Relaxed crystal structures

AuSbF6 (P-1), relaxed in r2SCAN+rVV10:
{"group": "P-1", "cell": {"a": 5.733, "b": 5.161, "c": 5.539, "alpha": 56.85, "beta": 79.51, "gamma": 60.94}, "sites": [["Au", "1a", 0, 0, 0], ["Sb", "1f", 0.5, 0, 0.5], ["F", "2i", 0.1756, 0.2339, 0.2702], ["F", "2i", 0.2982, 0.143, 0.7656], ["F", "2i", 0.538, 0.4088, 0.2873]]}

Au7GeTcSb7F48 (P1), relaxed in r2SCAN+rVV10:
{"group": "P1", "cell": {"a": 11.411, "b": 10.047, "c": 11.021, "alpha": 58.45, "beta": 81.46, "gamma": 61.27}, "sites": [["Tc", "1a", 0.0428, -0.0409, -0.0116], ["Au", "1a", 0.4821, 0.0034, -0.0733], ["Au", "1a", 0.0087, 0.4908, 0.0182], ["Au", "1a", 0.0198, 0.0066, 0.5767], ["Au", "1a", 0.5034, 0.4987, -0.0157], ["Au", "1a", 0.498, -0.0216, 0.5314], ["Au", "1a", 0.0204, 0.4881, 0.5107], ["Au", "1a", 0.4885, 0.5185, 0.4918], ["Ge", "1a", 0.2526, 0.0067, 0.7458], ["Sb", "1a", 0.2411, -0.0038, 0.2483], ["Sb", "1a", 0.7553, -0.0051, 0.2581], ["Sb", "1a", 0.7499, 0.01, 0.7522], ["Sb", "1a", 0.2595, 0.4921, 0.2483], ["Sb", "1a", 0.7456, 0.5059, 0.2519], ["Sb", "1a", 0.2495, 0.5025, 0.7525], ["Sb", "1a", 0.7745, 0.4826, 0.7588], ["F", "1a", 0.1201, 0.0541, 0.0998], ["F", "1a", 0.6095, 0.0848, 0.1291], ["F", "1a", 0.0902, 0.638, 0.1267], ["F", "1a", 0.5865, 0.5839, 0.1473], ["F", "1a", 0.1703, 0.0668, 0.5818], ["F", "1a", 0.5924, 0.1173, 0.6308], ["F", "1a", 0.0891, 0.6463, 0.6243], ["F", "1a", 0.6101, 0.5407, 0.6797], ["F", "1a", 0.4255, 0.3711, 0.3595], ["F", "1a", 0.9072, 0.4259, 0.3536], ["F", "1a", 0.3588, 0.9313, 0.3962], ["F", "1a", 0.9014, 0.9082, 0.3848], ["F", "1a", 0.4097, 0.3589, 0.8822], ["F", "1a", 0.9376, 0.4154, 0.8478], ["F", "1a", 0.3337, 0.9403, 0.9139], ["F", "1a", 0.9091, 0.9077, 0.8755], ["F", "1a", 0.0875, 0.135, 0.3021], ["F", "1a", 0.6272, 0.0682, 0.3756], ["F", "1a", 0.1672, 0.5554, 0.3864], ["F", "1a", 0.6401, 0.5817, 0.3807], ["F", "1a", 0.0932, 0.1462, 0.7809], ["F", "1a", 0.6424, 0.0738, 0.8844], ["F", "1a", 0.1488, 0.5734, 0.8858], ["F", "1a", 0.675, 0.5412, 0.8966], ["F", "1a", 0.3476, 0.4398, 0.1038], ["F", "1a", 0.8509, 0.4338, 0.1217], ["F", "1a", 0.3907, 0.8648, 0.1856], ["F", "1a", 0.8856, 0.9224, 0.1407], ["F", "1a", 0.351, 0.4325, 0.619], ["F", "1a", 0.8624, 0.4297, 0.6143], ["F", "1a", 0.4086, 0.8529, 0.7212], ["F", "1a", 0.8609, 0.9389, 0.6247], ["F", "1a", 0.26, 0.2004, 0.1177], ["F", "1a", 0.7483, 0.2193, 0.1525], ["F", "1a", 0.2666, 0.7088, 0.1501], ["F", "1a", 0.7335, 0.7317, 0.1319], ["F", "1a", 0.2923, 0.1799, 0.6433], ["F", "1a", 0.7562, 0.2246, 0.6546], ["F", "1a", 0.2882, 0.692, 0.6696], ["F", "1a", 0.7514, 0.7142, 0.6395], ["F", "1a", 0.2323, 0.2948, 0.334], ["F", "1a", 0.7565, 0.2813, 0.3738], ["F", "1a", 0.2171, 0.7953, 0.373], ["F", "1a", 0.7625, 0.771, 0.3603], ["F", "1a", 0.2143, 0.3107, 0.8338], ["F", "1a", 0.818, 0.238, 0.8815], ["F", "1a", 0.2057, 0.8343, 0.8567], ["F", "1a", 0.7514, 0.7902, 0.8527]]}

Au7SnRuSb7F48 (P1), relaxed in r2SCAN+rVV10:
{"group": "P1", "cell": {"a": 10.16, "b": 10.206, "c": 11.924, "alpha": 55.2, "beta": 87.07, "gamma": 68.58}, "sites": [["Ru", "1a", 0.0379, 0.9415, 0.0111], ["Au", "1a", 0.522, -0.0082, -0.0013], ["Au", "1a", 0.0067, 0.4972, 0.0058], ["Au", "1a", -0.0169, 0.0231, 0.4887], ["Au", "1a", 0.4975, 0.4887, 0], ["Au", "1a", 0.4609, 0.0589, 0.4803], ["Au", "1a", 0.0023, 0.5006, 0.5025], ["Au", "1a", 0.4871, 0.5159, 0.4877], ["Sn", "1a", 0.2495, 0.5031, 0.2512], ["Sb", "1a", 0.2421, 0.0032, 0.2459], ["Sb", "1a", 0.7548, 0.0003, 0.2385], ["Sb", "1a", 0.7542, 0.0002, 0.7387], ["Sb", "1a", 0.2552, 0.0001, 0.7592], ["Sb", "1a", 0.7465, 0.4998, 0.2439], ["Sb", "1a", 0.2498, 0.507, 0.7521], ["Sb", "1a", 0.7502, 0.4858, 0.7499], ["F", "1a", 0.1374, 0.0587, 0.0829], ["F", "1a", 0.667, 0.0648, 0.0648], ["F", "1a", 0.0588, 0.6666, 0.1147], ["F", "1a", 0.5632, 0.6321, 0.1254], ["F", "1a", 0.1506, 0.0371, 0.6091], ["F", "1a", 0.6818, -0.0013, 0.5948], ["F", "1a", 0.0812, 0.6887, 0.6153], ["F", "1a", 0.6211, 0.7127, 0.6035], ["F", "1a", 0.4389, 0.3719, 0.3734], ["F", "1a", 0.9297, 0.3662, 0.3638], ["F", "1a", 0.341, 0.9494, 0.4081], ["F", "1a", 0.8528, 0.9302, 0.4076], ["F", "1a", 0.4174, 0.327, 0.8907], ["F", "1a", 0.8803, 0.2524, 0.8965], ["F", "1a", 0.3528, 0.9646, 0.9144], ["F", "1a", 0.8337, 0.9964, 0.8849], ["F", "1a", 0.0665, 0.1458, 0.2573], ["F", "1a", 0.5733, 0.1193, 0.2576], ["F", "1a", 0.1595, 0.5438, 0.3881], ["F", "1a", 0.6612, 0.5387, 0.3759], ["F", "1a", 0.08, 0.1305, 0.7844], ["F", "1a", 0.5678, 0.1473, 0.726], ["F", "1a", 0.1695, 0.5453, 0.887], ["F", "1a", 0.6642, 0.5191, 0.8847], ["F", "1a", 0.3354, 0.4635, 0.1134], ["F", "1a", 0.8318, 0.4646, 0.1092], ["F", "1a", 0.4153, 0.8613, 0.2329], ["F", "1a", 0.9347, 0.8882, 0.2054], ["F", "1a", 0.3307, 0.4677, 0.6186], ["F", "1a", 0.8384, 0.4532, 0.6145], ["F", "1a", 0.4308, 0.8557, 0.7535], ["F", "1a", 0.9429, 0.8554, 0.7512], ["F", "1a", 0.2845, 0.1987, 0.1262], ["F", "1a", 0.788, 0.2042, 0.1368], ["F", "1a", 0.2605, 0.7315, 0.156], ["F", "1a", 0.7799, 0.7035, 0.1576], ["F", "1a", 0.288, 0.2011, 0.6331], ["F", "1a", 0.7927, 0.1962, 0.606], ["F", "1a", 0.3288, 0.6697, 0.6987], ["F", "1a", 0.8816, 0.5705, 0.7584], ["F", "1a", 0.2159, 0.2936, 0.3347], ["F", "1a", 0.7201, 0.292, 0.327], ["F", "1a", 0.1954, 0.8101, 0.3629], ["F", "1a", 0.7251, 0.7941, 0.3383], ["F", "1a", 0.1724, 0.3426, 0.8068], ["F", "1a", 0.6245, 0.3919, 0.7461], ["F", "1a", 0.2075, 0.8095, 0.891], ["F", "1a", 0.7193, 0.8033, 0.8751]]}

Au8RuSb7F48 (P-1), relaxed in r2SCAN+rVV10:
{"group": "P-1", "cell": {"a": 11.431, "b": 10.241, "c": 11.081, "alpha": 57.17, "beta": 79.85, "gamma": 60.9}, "sites": [["Ru", "1a", 0, 0, 0], ["Sb", "1b", 0, 0, 0.5], ["Sb", "1c", 0, 0.5, 0], ["Sb", "1d", 0.5, 0, 0], ["Sb", "1e", 0.5, 0.5, 0], ["Sb", "1f", 0.5, 0, 0.5], ["Sb", "1g", 0, 0.5, 0.5], ["Sb", "1h", 0.5, 0.5, 0.5], ["Au", "2i", 0.2462, -0.0002, 0.2455], ["Au", "2i", 0.2451, 0.5086, 0.2448], ["Au", "2i", 0.7519, 0.0004, 0.2466], ["Au", "2i", 0.75, 0.5009, 0.2495], ["F", "2i", 0.8371, 0.1083, 0.8909], ["F", "2i", 0.3398, 0.1146, 0.8815], ["F", "2i", 0.839, 0.6198, 0.8809], ["F", "2i", 0.338, 0.6164, 0.8836], ["F", "2i", 0.8364, 0.1146, 0.387], ["F", "2i", 0.337, 0.1097, 0.3883], ["F", "2i", 0.8362, 0.6177, 0.3861], ["F", "2i", 0.3375, 0.6132, 0.3858], ["F", "2i", 0.9003, 0.0662, 0.1329], ["F", "2i", 0.3937, 0.0763, 0.1281], ["F", "2i", 0.8962, 0.5775, 0.1286], ["F", "2i", 0.397, 0.5764, 0.1292], ["F", "2i", 0.9001, 0.0745, 0.6313], ["F", "2i", 0.3979, 0.0683, 0.6343], ["F", "2i", 0.9003, 0.5706, 0.6334], ["F", "2i", 0.3974, 0.5736, 0.631], ["F", "2i", 0.0066, 0.2123, 0.8906], ["F", "2i", 0.5181, 0.2059, 0.8936], ["F", "2i", 0.0228, 0.7025, 0.8948], ["F", "2i", 0.5188, 0.7054, 0.8926], ["F", "2i", 0.0173, 0.2065, 0.3909], ["F", "2i", 0.5103, 0.2114, 0.3925], ["F", "2i", 0.0173, 0.7064, 0.3945], ["F", "2i", 0.5154, 0.7079, 0.3918]]}

PbAu7TcSb7F48 (P-1), relaxed in r2SCAN+rVV10:
{"group": "P-1", "cell": {"a": 8.417, "b": 10.574, "c": 11.676, "alpha": 112.45, "beta": 91.23, "gamma": 100.07}, "sites": [["Pb", "1a", 0, 0, 0], ["Au", "1c", 0, 0.5, 0], ["Au", "2i", 0.5044, 0.1254, 0.7531], ["Au", "2i", -0.0091, 0.2502, 0.5006], ["Au", "2i", 0.4956, 0.3653, 0.2452], ["Tc", "1d", 0.5, 0, 0], ["Sb", "1e", 0.5, 0.5, 0], ["Sb", "2i", 0.0052, 0.13, 0.7402], ["Sb", "2i", 0.4941, 0.2504, 0.5023], ["Sb", "2i", -0.0044, 0.3689, 0.2449], ["F", "2i", 0.2924, 0.0461, 0.0551], ["F", "2i", 0.8754, 0.1931, 0.8731], ["F", "2i", 0.3141, 0.3245, 0.571], ["F", "2i", 0.8475, 0.4418, 0.3575], ["F", "2i", 0.3291, 0.5861, 0.0742], ["F", "2i", 0.8652, 0.7198, 0.8733], ["F", "2i", 0.3248, 0.8215, 0.5678], ["F", "2i", 0.8658, 0.9393, 0.3901], ["F", "2i", 0.564, 1.0187, 0.1696], ["F", "2i", 0.1432, 0.0953, 0.8525], ["F", "2i", 0.5722, 0.2671, 0.6668], ["F", "2i", 0.1119, 0.3397, 0.3737], ["F", "2i", 0.5786, 0.5086, 0.1611], ["F", "2i", 0.1197, 0.6022, 0.8844], ["F", "2i", 0.5891, 0.7661, 0.6605], ["F", "2i", 0.1366, 0.8351, 0.3717], ["F", "2i", 0.5912, 0.1927, 0.0422], ["F", "2i", 0.1226, 0.313, 0.7841], ["F", "2i", 0.6109, 0.4308, 0.5356], ["F", "2i", 0.1316, 0.5431, 0.2854], ["F", "2i", 0.6321, 0.674, 0.033], ["F", "2i", 0.1288, 0.8148, 0.8067], ["F", "2i", 0.6171, 0.9311, 0.531], ["F", "2i", 0.1164, 0.0521, 0.3001]]}

HgAu7TcSb7F48 (P1), relaxed in r2SCAN+rVV10:
{"group": "P1", "cell": {"a": 10.615, "b": 8.904, "c": 11.041, "alpha": 103.67, "beta": 78.11, "gamma": 75.35}, "sites": [["Hg", "1a", -0.0336, 0.0061, 0.0351], ["Au", "1a", 0.2423, 0.4994, 0.1072], ["Au", "1a", 0.5113, -0.0174, 0.2661], ["Au", "1a", 0.7385, 0.5213, 0.3737], ["Au", "1a", 0.0043, -0.0117, 0.4225], ["Au", "1a", 0.2469, 0.4864, 0.6213], ["Au", "1a", 0.5035, 0.0049, 0.7431], ["Au", "1a", 0.7505, 0.5181, 0.9667], ["Tc", "1a", -0.1116, 0.7414, 1.1889], ["Sb", "1a", 0.3724, 0.7534, 0.9365], ["Sb", "1a", 0.6201, 0.2418, 0.0678], ["Sb", "1a", 1.1204, 1.2327, -0.198], ["Sb", "1a", 0.1302, 0.2538, 0.3045], ["Sb", "1a", 0.3645, 0.7397, 0.4407], ["Sb", "1a", 0.6301, 0.2651, 0.5693], ["Sb", "1a", 0.8714, 0.7727, 0.6996], ["F", "1a", 0.9914, 0.1925, 0.7176], ["F", "1a", 0.2508, 0.2715, 0.8884], ["F", "1a", 0.0117, 0.2036, 0.9551], ["F", "1a", 0.2278, 0.2591, 0.6483], ["F", "1a", 0.0295, 0.4581, 0.8646], ["F", "1a", 0.2185, 0.01, 0.7483], ["F", "1a", 0.2739, 0.6357, 0.8536], ["F", "1a", 0.4656, 0.8763, 0.0223], ["F", "1a", 0.297, 0.7141, 0.0974], ["F", "1a", 0.4465, 0.798, 0.7796], ["F", "1a", 0.2178, 0.9444, 0.9848], ["F", "1a", 0.5169, 0.5599, 0.8943], ["F", "1a", 0.4898, 0.1871, 0.991], ["F", "1a", 0.7618, 0.2816, 0.1388], ["F", "1a", 0.5415, 0.1979, 0.2243], ["F", "1a", 0.7062, 0.2913, 0.9165], ["F", "1a", 0.512, 0.4604, 0.1373], ["F", "1a", 0.7352, 0.0229, 0.0021], ["F", "1a", 0.7935, 0.7272, 0.0542], ["F", "1a", -0.0213, 0.7669, 0.3249], ["F", "1a", 0.7327, 0.7337, 0.3136], ["F", "1a", 1.0403, 0.758, 0.064], ["F", "1a", 0.8256, 0.9781, 0.2184], ["F", "1a", 0.9582, 0.5124, 0.1436], ["F", "1a", 0.9967, 0.1956, 0.2274], ["F", "1a", 0.2686, 0.3033, 0.3721], ["F", "1a", 0.042, 0.2212, 0.4633], ["F", "1a", 0.2135, 0.2788, 0.1407], ["F", "1a", 0.0234, 0.4723, 0.3679], ["F", "1a", 0.2352, 0.0323, 0.2434], ["F", "1a", 0.2454, 0.671, 0.3528], ["F", "1a", 0.4883, 0.8097, 0.522], ["F", "1a", 0.2703, 0.713, 0.5995], ["F", "1a", 0.4675, 0.7654, 0.2825], ["F", "1a", 0.2546, 0.9572, 0.484], ["F", "1a", 0.4736, 0.521, 0.3941], ["F", "1a", 0.4988, 0.2186, 0.4868], ["F", "1a", 0.7608, 0.3091, 0.6496], ["F", "1a", 0.5294, 0.2339, 0.7244], ["F", "1a", 0.7304, 0.2964, 0.4135], ["F", "1a", 0.5273, 0.4869, 0.6271], ["F", "1a", 0.726, 0.0404, 0.505], ["F", "1a", 0.7762, 0.7271, 0.5751], ["F", "1a", -0.0312, 0.8257, 0.8266], ["F", "1a", 0.738, 0.7399, 0.824], ["F", "1a", 1.0078, 0.8048, 0.5776], ["F", "1a", 0.7699, 0.996, 0.7471], ["F", "1a", 0.9747, 0.5507, 0.6528]]}

PbAu7TcSb7F48 (P1), relaxed in r2SCAN+rVV10:
{"group": "P1", "cell": {"a": 10.778, "b": 8.832, "c": 11.342, "alpha": 103.11, "beta": 77.04, "gamma": 73.36}, "sites": [["Pb", "1a", 0.0439, 0.976, 0.9666], ["Au", "1a", 0.2573, 0.4989, 0.1181], ["Au", "1a", 0.5079, 0.9891, 0.2392], ["Au", "1a", 0.746, 0.493, 0.3843], ["Au", "1a", 0, 0.0063, 0.4946], ["Au", "1a", 0.2572, 0.5024, 0.6203], ["Au", "1a", 0.49, 0.0029, 0.7531], ["Au", "1a", 0.7349, 0.5174, 0.8791], ["Tc", "1a", 0.3789, 0.749, 0.937], ["Sb", "1a", 0.1097, 0.2797, 0.8059], ["Sb", "1a", 0.6401, 0.2457, 0.0617], ["Sb", "1a", 0.8765, 0.738, 0.1958], ["Sb", "1a", 0.1306, 0.2489, 0.3034], ["Sb", "1a", 0.3735, 0.7517, 0.4355], ["Sb", "1a", 0.6234, 0.2436, 0.5658], ["Sb", "1a", 0.8742, 0.7596, 0.6858], ["F", "1a", 0.995, 0.2445, 0.708], ["F", "1a", 0.2338, 0.3012, 0.8959], ["F", "1a", -0.017, 0.272, 0.9499], ["F", "1a", 0.2402, 0.2766, 0.6565], ["F", "1a", 0.0272, 0.5114, 0.8527], ["F", "1a", 0.185, 0.0434, 0.7704], ["F", "1a", 0.2364, 0.719, 0.8596], ["F", "1a", 0.5068, 0.7973, 0.0166], ["F", "1a", 0.2732, 0.7185, 0.0893], ["F", "1a", 0.4756, 0.7849, 0.783], ["F", "1a", 0.2552, 0.9831, 0.9958], ["F", "1a", 0.4874, 0.52, 0.879], ["F", "1a", 0.5217, 0.1783, 0.9813], ["F", "1a", 0.7618, 0.3006, 0.1449], ["F", "1a", 0.5445, 0.2092, 0.2127], ["F", "1a", 0.7352, 0.2792, 0.9099], ["F", "1a", 0.5264, 0.4698, 0.1183], ["F", "1a", 0.7663, 0.0236, 0.0032], ["F", "1a", 0.7606, 0.6972, 0.0999], ["F", "1a", -0.0098, 0.7821, 0.2926], ["F", "1a", 0.7566, 0.7152, 0.3407], ["F", "1a", 0.997, 0.7634, 0.0552], ["F", "1a", 0.7757, 0.9674, 0.2463], ["F", "1a", 0.9771, 0.5092, 0.1409], ["F", "1a", 1.0177, 0.1917, 0.2074], ["F", "1a", 0.248, 0.2982, 0.3938], ["F", "1a", 0.0131, 0.2278, 0.4507], ["F", "1a", 0.2421, 0.2765, 0.1556], ["F", "1a", 0.0219, 0.4749, 0.3586], ["F", "1a", 0.2345, 0.0216, 0.2551], ["F", "1a", 0.2449, 0.7087, 0.358], ["F", "1a", 0.5011, 0.7943, 0.5148], ["F", "1a", 0.2688, 0.7321, 0.5916], ["F", "1a", 0.4775, 0.7717, 0.2807], ["F", "1a", 0.2718, 0.981, 0.4918], ["F", "1a", 0.4726, 0.5219, 0.3839], ["F", "1a", 0.503, 0.1987, 0.4776], ["F", "1a", 0.7443, 0.29, 0.6528], ["F", "1a", 0.5097, 0.222, 0.7162], ["F", "1a", 0.7371, 0.2648, 0.4151], ["F", "1a", 0.5232, 0.4726, 0.6153], ["F", "1a", 0.7258, 0.0152, 0.5131], ["F", "1a", 0.7537, 0.7117, 0.5993], ["F", "1a", -0.0025, 0.8101, 0.7735], ["F", "1a", 0.7682, 0.7375, 0.8373], ["F", "1a", 0.9873, 0.7837, 0.5381], ["F", "1a", 0.7737, 0.9882, 0.7406], ["F", "1a", 0.9824, 0.5334, 0.6295]]}

Au8WTcSb6F48 (P-1), relaxed in r2SCAN+rVV10:
{"group": "P-1", "cell": {"a": 11.526, "b": 10.147, "c": 11.043, "alpha": 58.11, "beta": 80.47, "gamma": 60.38}, "sites": [["Tc", "1a", 0, 0, 0], ["Sb", "1b", 0, 0, 0.5], ["Sb", "1c", 0, 0.5, 0], ["Sb", "1d", 0.5, 0, 0], ["Sb", "1e", 0.5, 0.5, 0], ["W", "1f", 0.5, 0, 0.5], ["Sb", "1g", 0, 0.5, 0.5], ["Sb", "1h", 0.5, 0.5, 0.5], ["Au", "2i", 0.2373, 0.0004, 0.2283], ["Au", "2i", 0.2249, 0.5465, 0.2245], ["Au", "2i", 0.7586, -0.0051, 0.2371], ["Au", "2i", 0.7499, 0.5008, 0.249], ["F", "2i", 0.8294, 0.1192, 0.8877], ["F", "2i", 0.3497, 0.1089, 0.8692], ["F", "2i", 0.8443, 0.6198, 0.8726], ["F", "2i", 0.3358, 0.6056, 0.8921], ["F", "2i", 0.8353, 0.1065, 0.3917], ["F", "2i", 0.3427, 0.0881, 0.3975], ["F", "2i", 0.8345, 0.6271, 0.3838], ["F", "2i", 0.3386, 0.6047, 0.3885], ["F", "2i", 0.9008, 0.0756, 0.1338], ["F", "2i", 0.3807, 0.0908, 0.1148], ["F", "2i", 0.8878, 0.586, 0.1216], ["F", "2i", 0.4024, 0.5729, 0.1318], ["F", "2i", 0.9, 0.0795, 0.6284], ["F", "2i", 0.4002, 0.059, 0.6324], ["F", "2i", 0.9016, 0.5714, 0.6327], ["F", "2i", 0.396, 0.5736, 0.631], ["F", "2i", 0.0147, 0.2131, 0.8841], ["F", "2i", 0.5179, 0.2053, 0.8936], ["F", "2i", 0.0234, 0.7009, 0.8979], ["F", "2i", 0.5058, 0.7152, 0.8862], ["F", "2i", 0.0098, 0.2113, 0.3858], ["F", "2i", 0.4872, 0.2208, 0.3922], ["F", "2i", 0.0201, 0.7036, 0.4005], ["F", "2i", 0.5045, 0.7157, 0.393]]}

Au5RuSb5BrF36 (P-1), relaxed in r2SCAN+rVV10:
{"group": "P-1", "cell": {"a": 8.651, "b": 7.97, "c": 11.45, "alpha": 89.29, "beta": 110.65, "gamma": 77.75}, "sites": [["Ru", "1a", 0, 0, 0], ["Sb", "1e", 0.5, 0.5, 0], ["Sb", "2i", 0.6696, 0.0005, 0.3355], ["Sb", "2i", 0.1612, 0.5047, 0.3327], ["Br", "1c", 0, 0.5, 0], ["Au", "1d", 0.5, 0, 0], ["Au", "2i", 0.1685, 0.0054, 0.3285], ["Au", "2i", 0.6604, 0.5001, 0.3309], ["F", "2i", 0.8202, 0.8938, 0.9743], ["F", "2i", 0.3429, 0.3601, 0.9624], ["F", "2i", 0.4936, 0.8829, 0.3006], ["F", "2i", 0.9875, 0.3855, 0.2984], ["F", "2i", 0.1544, 0.8821, 0.6282], ["F", "2i", 0.6628, 0.3791, 0.6365], ["F", "2i", 0.0202, 0.9205, 0.8474], ["F", "2i", 0.539, 0.442, 0.846], ["F", "2i", 0.6984, 0.9373, 0.1803], ["F", "2i", 0.1866, 0.4384, 0.1717], ["F", "2i", 0.3594, 0.9331, 0.5087], ["F", "2i", 0.859, 0.4364, 0.5084], ["F", "2i", 0.1574, 0.8058, 0.0939], ["F", "2i", 0.6736, 0.3095, 0.0891], ["F", "2i", 0.8277, 0.7983, 0.4223], ["F", "2i", 0.3242, 0.3019, 0.4113], ["F", "2i", 0.491, 0.7979, 0.7502], ["F", "2i", 0.9985, 0.2933, 0.749]]}

HgAu7TcSb7F48 (P-1), relaxed in r2SCAN+rVV10:
{"group": "P-1", "cell": {"a": 12.277, "b": 9.266, "c": 11.006, "alpha": 64.58, "beta": 61.66, "gamma": 63.52}, "sites": [["Hg", "1a", 0, 0, 0], ["Au", "1g", 0, 0.5, 0.5], ["Au", "2i", 0.2639, 0.3625, 0.8638], ["Au", "2i", 0.4721, 0.8379, 0.786], ["Au", "2i", 0.7307, 0.1541, 0.6472], ["Tc", "1d", 0.5, 0, 0], ["Sb", "1h", 0.5, 0.5, 0.5], ["Sb", "2i", 0.7599, 0.3809, 0.868], ["Sb", "2i", 0.0084, 0.7543, 0.7532], ["Sb", "2i", 0.2509, 0.1132, 0.6227], ["F", "2i", 0.5748, 0.8368, 0.8901], ["F", "2i", 0.451, 0.1817, 0.8424], ["F", "2i", 0.6677, 0.0321, 0.9164], ["F", "2i", 0.8288, 0.2819, 0.7167], ["F", "2i", 0.7339, 0.5958, 0.7382], ["F", "2i", 0.9325, 0.3588, 0.8349], ["F", "2i", 0.0496, 0.6891, 0.5924], ["F", "2i", 0.94, 0.9829, 0.6591], ["F", "2i", 0.1762, 0.7716, 0.6797], ["F", "2i", 0.245, 0.0806, 0.4698], ["F", "2i", 0.1606, 0.3495, 0.5706], ["F", "2i", 0.409, 0.1599, 0.5141], ["F", "2i", 0.5293, 0.4929, 0.3185], ["F", "2i", 0.4248, 0.7409, 0.4458], ["F", "2i", 0.6663, 0.5209, 0.435], ["F", "2i", 0.7611, 0.8588, 0.2109], ["F", "2i", 0.6558, 0.1223, 0.3131], ["F", "2i", 0.9118, 0.9326, 0.2595], ["F", "2i", 0.0299, 0.1817, 0.0822], ["F", "2i", 0.9271, 0.4756, 0.1421], ["F", "2i", 0.1552, 0.2774, 0.1641], ["F", "2i", 0.3017, 0.5441, 0.9706], ["F", "2i", 0.1991, 0.8505, 0.0047], ["F", "2i", 0.4054, 0.6262, 0.0877]]}
